Relaxed surfaces of Ti3CN (P3112)

Miller indices refer to the conventional cell with roughly a = 5.2 Å, c = 14.8 Å. A slab's termination, or an adsorbate's site, needn't be the most stable one. Unless it was free, the lattice is the bulk crystal's, which may come from another functional.

A (20-21) slab (30 C, 30 N and 90 Ti atoms), relaxed in r2SCAN with the first 66 atoms held:
150
Lattice="5.2216 0 0 2.6108 30.0163 0 0 0 27.8736" pbc="T T F"
N 3.472 1.234 11.584
C 4.364 11.24 11.583
C 5.222 21.242 11.604
Ti 5.174 2.407 11.827
Ti 6.083 12.384 11.82
Ti 7.036 22.424 11.782
C 3.496 23.688 11.971
Ti 5.169 24.983 12.14
Ti 3.527 4.97 12.22
Ti 4.361 14.967 12.214
N 5.222 6.121 12.347
C 6.079 16.129 12.328
N 6.972 26.134 12.329
Ti 2.582 17.282 12.44
Ti 3.455 27.326 12.446
Ti 1.695 7.257 12.568
Ti 6.989 29.851 12.83
Ti 6.135 19.87 12.869
Ti 5.269 9.821 12.957
N 0.86 1.007 13.074
N 1.75 11.013 13.075
N 2.611 21.016 13.091
Ti 2.663 2.162 13.236
Ti 4.308 22.176 13.22
Ti 3.556 12.153 13.264
C 5.222 13.459 13.435
C 4.336 3.45 13.461
Ti 2.64 24.774 13.582
Ti 0.796 4.712 13.657
Ti 1.666 14.756 13.66
C 2.611 5.893 13.839
N 3.472 15.902 13.82
C 4.364 25.907 13.818
Ti 4.425 7.075 14.017
Ti 5.174 17.074 14.062
Ti 6.083 27.051 14.056
C 0.885 8.339 14.206
Ti 2.558 9.635 14.375
Ti 4.361 29.634 14.449
Ti 3.527 19.638 14.455
C 3.469 0.78 14.563
N 4.362 10.786 14.564
N 5.222 20.788 14.582
Ti 5.193 1.933 14.676
Ti 6.066 11.977 14.681
Ti 6.916 21.924 14.804
Ti 3.525 4.521 15.104
Ti 4.378 14.503 15.066
Ti 5.269 24.489 15.192
N 5.222 5.667 15.326
N 6.082 15.675 15.309
N 6.972 25.68 15.31
Ti 1.697 6.827 15.456
Ti 2.663 16.83 15.471
Ti 3.556 26.821 15.499
C 4.336 18.117 15.696
C 5.222 28.127 15.671
Ti 5.251 9.425 15.817
Ti 6.018 19.379 15.892
Ti 6.887 29.424 15.896
N 0.861 0.553 16.055
C 1.753 10.559 16.053
C 2.611 20.561 16.075
Ti 2.563 1.725 16.298
Ti 3.472 11.702 16.291
Ti 4.425 21.743 16.253
Ti 3.572 13.148 7.515
Ti 1.052 5.593 7.843
Ti 1.65 15.512 7.876
N 2.649 6.696 7.987
Ti 4.226 7.858 8.149
Ti 2.665 10.563 8.541
N 4.361 11.732 8.6
Ti 6.14 12.843 8.846
C 1.765 4.08 8.947
Ti 5.293 2.972 8.951
C 2.611 14.137 8.963
Ti 3.443 5.349 9.242
Ti 4.305 15.405 9.236
C 5.238 6.573 9.323
N 6.083 16.539 9.335
Ti 1.789 7.742 9.543
Ti 2.558 17.676 9.628
C 3.482 9.028 9.651
Ti 3.565 27.76 9.731
Ti 5.166 10.34 9.866
Ti 4.343 0.291 10.049
C 0.855 1.429 10.005
N 1.742 11.455 10.098
Ti 6.239 20.342 10.053
N 2.628 21.445 10.226
Ti 2.513 2.656 10.289
Ti 3.425 12.683 10.26
Ti 4.227 22.567 10.402
Ti 1.798 15.141 10.634
Ti 0.924 5.205 10.669
N 3.482 16.36 10.845
Ti 2.675 25.198 10.792
N 4.376 26.371 10.818
N 2.624 6.351 10.869
Ti 4.308 7.51 10.98
Ti 5.278 17.494 10.958
Ti 6.164 27.494 11.049
C 1.746 18.797 11.167
C 2.612 28.818 11.16
Ti 2.648 10.094 11.341
Ti 1.675 0.105 11.405
Ti 3.449 20.042 11.442
C 6.092 23.016 16.51
Ti 1.753 14.245 16.616
Ti 0.928 4.272 16.69
Ti 2.534 24.341 16.699
N 2.615 5.425 16.813
C 3.476 15.436 16.804
N 4.397 25.46 16.765
Ti 5.202 16.557 16.912
Ti 6.093 26.601 16.894
Ti 4.306 6.563 17.039
Ti 3.649 19.178 17.29
Ti 4.351 29.214 17.294
Ti 2.691 9.096 17.355
N 3.441 0.324 17.507
N 5.248 20.347 17.458
N 4.376 10.33 17.561
Ti 6.846 21.478 17.611
Ti 5.308 1.414 17.784
Ti 6.174 11.447 17.754
C 1.766 2.732 17.995
C 2.607 12.783 17.984
Ti 5.195 24.179 17.987
Ti 3.455 4.019 18.118
Ti 4.256 14.124 18.195
C 6.781 25.221 18.197
N 6.092 15.235 18.272
C 5.228 5.187 18.379
Ti 2.556 16.341 18.431
Ti 1.78 6.38 18.472
C 3.47 7.646 18.725
Ti 5.15 8.963 18.916
C 1.059 0.127 18.953
N 1.795 10.072 18.972
Ti 2.65 1.178 19.06
Ti 3.484 11.219 19.139
Ti 1.714 13.9 19.416
Ti 1.035 3.844 19.519
N 3.202 15.026 19.622
N 2.617 4.99 19.685
Ti 4.199 6.132 19.863
Ti 2.577 8.792 20.192
C 4.167 9.839 20.425

A (2-1-12) slab (30 C, 30 N and 90 Ti atoms), relaxed in r2SCAN:
150
Lattice="9.0441 0 0 0 15.7289 0 0 0 27.1308" pbc="T T F"
Ti 2.493 4.641 7.519
Ti 0.876 12.533 7.502
Ti 3.969 12.586 7.538
C 3.919 3.414 7.817
N 8.672 11.148 7.814
C 2.462 11.268 7.751
N 5.382 11.295 7.891
Ti 5.39 2.02 8.341
Ti 6.921 10.075 8.29
Ti 2.525 2.002 8.429
Ti 8.561 1.965 8.376
Ti 1.018 9.936 8.398
Ti 4.029 9.897 8.395
N 0.958 0.618 8.62
C 4.007 0.57 8.582
N 7.051 0.608 8.554
C 5.579 8.462 8.565
Ti 8.539 15.015 9.042
Ti 2.512 14.943 9.074
Ti 5.5 15.02 9.137
Ti 0.993 6.996 9.18
Ti 4.168 7.033 9.153
Ti 6.984 7.072 9.239
C 2.534 5.594 9.315
C 4.037 13.43 9.377
N 5.601 5.653 9.462
N 8.543 5.666 9.45
Ti 4.14 4.255 9.762
Ti 5.447 11.945 9.841
Ti 0.926 4.213 9.873
Ti 7.122 4.286 9.884
Ti 2.553 11.901 9.871
Ti 8.557 11.916 9.895
C 8.545 2.69 10.252
N 1.007 10.533 10.344
N 4.026 10.528 10.336
C 7.032 10.554 10.272
Ti 0.949 1.145 10.692
Ti 3.998 1.112 10.745
Ti 7.074 1.165 10.652
Ti 5.525 9.177 10.702
Ti 2.481 9.133 10.786
Ti 8.617 9.118 10.767
C 1.047 7.613 11.141
N 2.499 15.444 11.092
N 5.513 15.458 11.1
C 8.525 15.471 11.108
Ti 2.488 6.074 11.429
Ti 3.999 14.068 11.433
Ti 8.635 6.145 11.54
Ti 5.522 6.071 11.568
Ti 0.952 14.079 11.583
Ti 7.074 14.07 11.56
N 1.031 4.701 11.903
N 4.04 4.686 11.887
C 7.057 4.707 11.917
C 8.534 12.569 11.923
Ti 2.596 3.302 12.316
Ti 8.567 3.339 12.257
Ti 0.954 11.089 12.323
Ti 7.111 11.052 12.297
Ti 5.483 3.268 12.357
Ti 4.043 11.019 12.402
C 4.021 1.775 12.725
C 2.525 9.657 12.797
N 5.54 9.656 12.764
N 8.558 9.667 12.771
Ti 2.554 0.265 13.089
Ti 5.471 0.254 13.075
Ti 1.015 8.294 13.139
Ti 8.525 0.248 13.201
Ti 4.09 8.219 13.225
Ti 6.99 8.26 13.196
C 5.553 6.73 13.565
N 0.996 14.595 13.565
C 4.01 14.595 13.565
N 7.02 14.595 13.565
Ti 4.09 5.242 13.905
Ti 6.99 5.2 13.934
Ti 8.525 13.212 13.93
Ti 1.015 5.166 13.992
Ti 2.554 13.196 14.041
Ti 5.471 13.207 14.056
C 2.525 3.803 14.333
N 5.54 3.805 14.366
N 8.558 3.793 14.36
C 4.021 11.685 14.406
Ti 4.043 2.441 14.729
Ti 0.954 2.371 14.808
Ti 7.111 2.408 14.834
Ti 2.596 10.158 14.815
Ti 5.483 10.192 14.774
Ti 8.567 10.122 14.874
C 8.534 0.892 15.208
N 1.031 8.759 15.228
N 4.04 8.775 15.244
C 7.057 8.753 15.213
Ti 0.952 15.11 15.548
Ti 8.635 7.315 15.591
Ti 5.522 7.39 15.562
Ti 7.074 15.119 15.571
Ti 2.488 7.386 15.702
Ti 3.999 15.121 15.698
C 1.047 5.847 15.99
N 2.499 13.745 16.039
N 5.513 13.731 16.03
C 8.525 13.718 16.023
Ti 2.481 4.327 16.345
Ti 5.525 4.283 16.429
Ti 8.617 4.342 16.364
Ti 0.949 12.315 16.439
Ti 3.998 12.348 16.386
Ti 7.074 12.295 16.479
N 1.007 2.927 16.787
N 4.026 2.932 16.795
C 7.032 2.906 16.859
C 8.545 10.77 16.879
Ti 8.557 1.544 17.236
Ti 7.122 9.174 17.246
Ti 5.447 1.515 17.29
Ti 2.553 1.559 17.259
Ti 0.926 9.247 17.258
Ti 4.14 9.205 17.369
N 5.601 7.807 17.669
N 8.543 7.794 17.681
C 4.037 0.03 17.754
C 2.534 7.866 17.816
Ti 6.984 6.388 17.891
Ti 4.168 6.427 17.978
Ti 0.993 6.464 17.951
Ti 5.5 14.169 17.994
Ti 2.512 14.246 18.057
Ti 8.539 14.174 18.089
N 0.958 12.843 18.511
C 4.007 12.89 18.548
C 5.579 4.998 18.566
N 7.051 12.852 18.577
Ti 1.018 3.524 18.732
Ti 4.029 3.563 18.736
Ti 2.525 11.458 18.702
Ti 6.921 3.385 18.841
Ti 5.39 11.44 18.79
Ti 8.561 11.495 18.755
N 5.382 2.165 19.24
N 8.672 2.312 19.317
C 3.919 10.046 19.314
C 2.462 2.192 19.38
Ti 0.876 0.928 19.629
Ti 3.969 0.874 19.593
Ti 2.493 8.82 19.612

A (20-23) slab (30 C, 30 N and 90 Ti atoms), relaxed in r2SCAN with the first 66 atoms held:
150
Lattice="5.2216 0 0 2.6108 32.6277 0 0 0 26.5005" pbc="T T F"
Ti 4.361 29.197 11.035
C 4.336 0.525 11.134
C 6.107 22.277 11.134
Ti 1.695 4.431 11.319
Ti 2.563 15.343 11.334
Ti 3.556 26.204 11.273
C 4.364 8.532 11.463
N 5.222 19.4 11.479
C 6.079 30.284 11.463
Ti 1.767 12.595 11.594
Ti 0.796 1.685 11.669
Ti 2.558 23.477 11.652
C 5.222 27.412 11.796
Ti 1.697 20.48 11.922
Ti 2.582 31.361 11.887
Ti 0.861 9.566 12.005
N 3.471 13.656 12.149
N 4.362 24.532 12.149
C 2.611 2.771 12.168
Ti 5.269 6.791 12.396
Ti 6.138 17.701 12.414
Ti 6.887 28.598 12.368
Ti 5.274 14.722 12.622
Ti 6.066 25.646 12.588
Ti 4.425 3.86 12.663
N 1.75 7.904 12.835
N 3.472 29.656 12.835
N 2.611 18.773 12.851
Ti 3.525 1.105 13.008
Ti 5.251 22.88 12.982
Ti 4.361 11.943 13.091
C 0.885 5.023 13.191
C 1.726 15.899 13.191
Ti 3.556 8.95 13.33
Ti 4.306 19.805 13.375
Ti 5.174 30.717 13.39
N 5.222 2.146 13.536
C 6.079 13.03 13.519
C 6.975 23.906 13.519
Ti 2.558 6.223 13.708
Ti 3.407 17.059 13.725
Ti 4.378 27.969 13.65
C 5.222 10.158 13.853
Ti 2.582 14.107 13.943
Ti 1.697 3.226 13.978
Ti 3.472 24.94 14.061
N 4.362 7.278 14.206
C 5.222 18.145 14.224
N 6.082 29.03 14.206
Ti 1.666 11.344 14.424
Ti 0.916 0.447 14.47
Ti 2.658 22.164 14.452
Ti 0.844 8.392 14.644
Ti 1.815 19.233 14.719
Ti 2.663 30.096 14.678
N 2.611 1.519 14.907
N 3.472 12.402 14.891
N 4.361 23.278 14.891
Ti 5.251 5.626 15.038
Ti 6.135 16.479 15.064
Ti 6.971 27.317 15.147
C 3.496 20.397 15.247
C 4.336 31.272 15.247
Ti 4.306 2.551 15.432
Ti 5.174 13.463 15.446
Ti 6.167 24.323 15.386
C 1.955 10.384 7.452
Ti 3.51 11.364 7.978
Ti 2.679 8.709 8.335
Ti 3.659 19.517 8.382
Ti 2.671 16.691 8.724
Ti 1.822 5.759 8.781
N 4.32 9.77 8.781
N 5.252 20.552 8.834
N 6.318 31.494 8.855
C 3.513 6.857 8.958
C 4.371 17.755 9.017
Ti 0.919 3.042 9.095
Ti 0.949 10.785 9.13
Ti 1.722 13.816 9.055
C 3.449 14.921 9.319
Ti 6.832 21.619 9.332
N 2.623 4.022 9.356
Ti 7.774 32.588 9.351
Ti 5.142 8.095 9.61
Ti 6.048 18.896 9.65
C 4.507 25.795 9.56
Ti 7.011 29.932 9.621
C 2.602 12.057 9.682
Ti 4.27 5.129 9.883
Ti 5.117 16.016 9.917
Ti 6.079 26.795 10.015
N 1.741 9.152 10.088
C 2.623 20.044 10.075
N 3.47 30.903 10.06
Ti 4.28 13.261 10.285
Ti 3.506 2.364 10.352
Ti 5.241 24.121 10.38
Ti 5.273 31.935 10.48
Ti 3.429 10.286 10.609
Ti 4.401 21.104 10.623
N 5.203 3.414 10.809
N 6.07 14.277 10.775
N 6.93 25.17 10.825
Ti 2.637 7.481 10.94
Ti 3.529 18.352 10.986
C 1.74 6.658 15.573
N 2.615 17.499 15.627
C 3.479 28.395 15.596
Ti 4.387 10.696 15.717
Ti 5.187 21.599 15.757
Ti 6.053 32.442 15.765
Ti 4.315 18.576 16.03
C 2.612 25.513 15.992
Ti 5.203 29.444 15.999
Ti 3.473 7.684 16.086
N 6.095 11.772 16.265
N 6.977 22.62 16.287
C 5.225 0.852 16.354
Ti 2.682 4.896 16.45
Ti 3.444 23.745 16.623
Ti 4.261 26.756 16.596
Ti 3.5 15.821 16.706
Ti 1.78 1.987 16.758
Ti 2.681 12.803 16.76
N 4.361 6.018 16.922
N 5.214 16.909 16.977
Ti 2.654 20.982 16.971
N 6.085 27.815 16.98
Ti 1.824 10.029 17.131
Ti 3.673 31.838 17.076
C 3.475 3.135 17.33
C 4.357 13.974 17.361
Ti 1.655 17.892 17.404
Ti 2.562 28.821 17.419
Ti 0.944 7.06 17.46
N 2.628 0.31 17.551
C 3.482 11.142 17.726
Ti 6.938 26.203 17.697
Ti 5.159 4.354 17.785
Ti 6.017 15.246 17.785
Ti 4.199 1.377 18.03
C 2.59 8.288 18.043
Ti 5.189 12.251 17.983
C 2.36 16.343 18.249
N 3.2 27.234 18.215
N 1.741 5.404 18.311
Ti 4.28 9.354 18.313
Ti 3.433 6.53 18.656
Ti 2.549 3.8 19.007
